Relaxed surfaces of CoPd2Sn3Te3 (Pca21)

Miller indices refer to the conventional cell with roughly a = 19.8 Å, b = 6.5 Å, c = 12.6 Å. A slab's termination, or an adsorbate's site, needn't be the most stable one. Unless it was free, the lattice is the bulk crystal's, which may come from another functional.

A (001) slab with CO added as an adsorbate (CCo8OPd16Sn24Te24), relaxed in r2SCAN with the first 36 atoms held:
74
Lattice="6.5432 0 0 0 19.8256 0 0 0 25.2638" pbc="T T F"
Te 0.852 0.032 6.005
Te 5.72 3.456 5.977
Te 0.672 6.79 6.014
Te 5.691 9.945 6.005
Te 0.823 13.369 5.977
Te 5.871 16.703 6.014
Pd 4.959 1.023 6.682
Co 4.99 7.676 6.726
Pd 1.585 10.935 6.682
Co 1.553 17.589 6.726
Pd 1.583 4.398 6.754
Pd 4.96 14.311 6.754
Sn 2.654 8.544 7.24
Sn 3.889 18.457 7.24
Sn 2.557 1.992 7.281
Sn 3.986 11.905 7.281
Sn 4.022 5.369 7.397
Sn 2.521 15.282 7.397
Sn 5.834 7.772 8.992
Sn 0.709 17.684 8.992
Sn 5.866 1.253 9.072
Sn 0.563 4.617 9.138
Sn 0.677 11.166 9.072
Sn 5.98 14.53 9.138
Pd 1.648 8.811 9.821
Pd 4.895 18.724 9.821
Pd 1.658 2.275 9.855
Co 4.875 5.524 9.919
Pd 4.885 12.188 9.855
Co 1.668 15.437 9.919
Te 4.121 9.666 10.42
Te 2.423 19.579 10.42
Te 2.545 6.301 10.462
Te 3.998 16.214 10.462
Te 4.163 3.123 10.562
Te 2.38 13.036 10.562
Te 5.707 6.331 12.164
Te 0.844 16.224 12.197
Te 0.863 9.776 12.347
Te 5.692 19.703 12.34
Te 0.744 3.011 12.373
Te 5.8 12.903 12.373
Pd 1.569 18.713 12.946
Co 4.973 2.229 12.964
Pd 1.581 5.478 12.951
Pd 4.974 8.788 12.959
Co 1.567 12.129 13.033
Pd 4.951 15.367 12.956
Sn 2.734 1.234 13.505
Sn 3.942 4.494 13.534
Sn 3.821 11.132 13.521
Sn 3.913 17.747 13.514
Sn 2.636 7.827 13.551
Sn 2.593 14.404 13.636
Sn 0.712 11.258 15.331
Sn 5.829 1.452 15.367
Sn 0.577 4.681 15.437
Sn 5.921 14.614 15.413
Sn 5.838 8.009 15.489
Sn 0.71 17.941 15.458
Co 4.784 3.736 15.669
Pd 1.72 0.48 15.807
Pd 1.716 7.017 15.836
Pd 4.82 10.373 15.839
Pd 4.849 16.958 15.811
Co 1.661 13.557 15.881
Te 2.582 2.867 16.51
Te 4.037 12.778 16.543
Te 2.474 15.942 16.545
Te 4.113 5.961 16.59
Te 4.079 19.336 16.647
Te 2.468 9.4 16.691
C 1.094 13.186 17.47
O 0.759 12.993 18.553

A (001) slab with CO added as an adsorbate (CCo8OPd16Sn24Te24), relaxed in r2SCAN with the first 36 atoms held:
74
Lattice="6.5432 0 0 0 19.8256 0 0 0 25.2638" pbc="T T F"
Te 4.102 0.2 5.951
Te 2.615 3.548 5.983
Te 4.129 6.699 5.989
Te 2.441 10.113 5.951
Te 3.928 13.461 5.983
Te 2.414 16.612 5.989
Pd 1.703 1.148 6.716
Co 4.839 4.431 6.699
Pd 1.687 7.684 6.684
Pd 4.84 11.061 6.716
Co 1.704 14.344 6.699
Pd 4.856 17.597 6.684
Sn 0.632 5.283 7.226
Sn 5.911 15.196 7.226
Sn 5.809 2.121 7.34
Sn 5.827 8.666 7.291
Sn 0.734 12.034 7.34
Sn 0.716 18.579 7.291
Sn 4.017 4.499 8.962
Sn 2.526 14.411 8.962
Sn 2.705 1.308 9.12
Sn 2.638 7.849 9.069
Sn 3.838 11.22 9.12
Sn 3.905 17.762 9.069
Pd 1.631 5.512 9.796
Pd 4.912 15.425 9.796
Co 4.946 2.243 9.903
Pd 4.941 8.863 9.86
Co 1.598 12.156 9.903
Pd 1.603 18.776 9.86
Te 0.735 3.017 10.41
Te 0.887 9.762 10.411
Te 5.808 12.93 10.41
Te 5.656 19.675 10.411
Te 5.697 6.318 10.562
Te 0.846 16.231 10.562
Te 4.147 3.12 12.189
Te 2.411 13.046 12.185
Te 2.547 6.284 12.309
Te 4 16.213 12.318
Te 2.433 19.57 12.322
Te 4.119 9.64 12.352
Pd 1.685 8.748 12.949
Co 1.698 15.398 12.93
Pd 1.705 2.189 12.975
Co 4.847 5.477 12.975
Pd 4.844 12.116 12.959
Pd 4.847 18.679 12.951
Sn 0.56 4.528 13.465
Sn 0.667 11.151 13.521
Sn 5.999 14.455 13.473
Sn 0.642 17.655 13.495
Sn 5.888 1.225 13.552
Sn 5.897 7.739 13.592
Sn 4 4.58 15.249
Sn 2.546 14.611 15.309
Sn 2.659 7.932 15.388
Sn 3.84 17.82 15.425
Sn 2.577 1.294 15.508
Sn 3.975 11.234 15.466
Co 1.497 16.883 15.631
Pd 1.572 3.677 15.74
Pd 4.971 13.616 15.735
Pd 4.999 0.322 15.822
Co 4.95 6.871 15.832
Pd 1.568 10.265 15.804
Te 0.787 6.071 16.503
Te 5.747 9.247 16.54
Te 5.838 15.994 16.488
Te 5.762 2.724 16.628
Te 0.793 12.661 16.592
Te 0.835 19.092 16.592
C 4.383 6.469 17.413
O 4.051 6.255 18.495
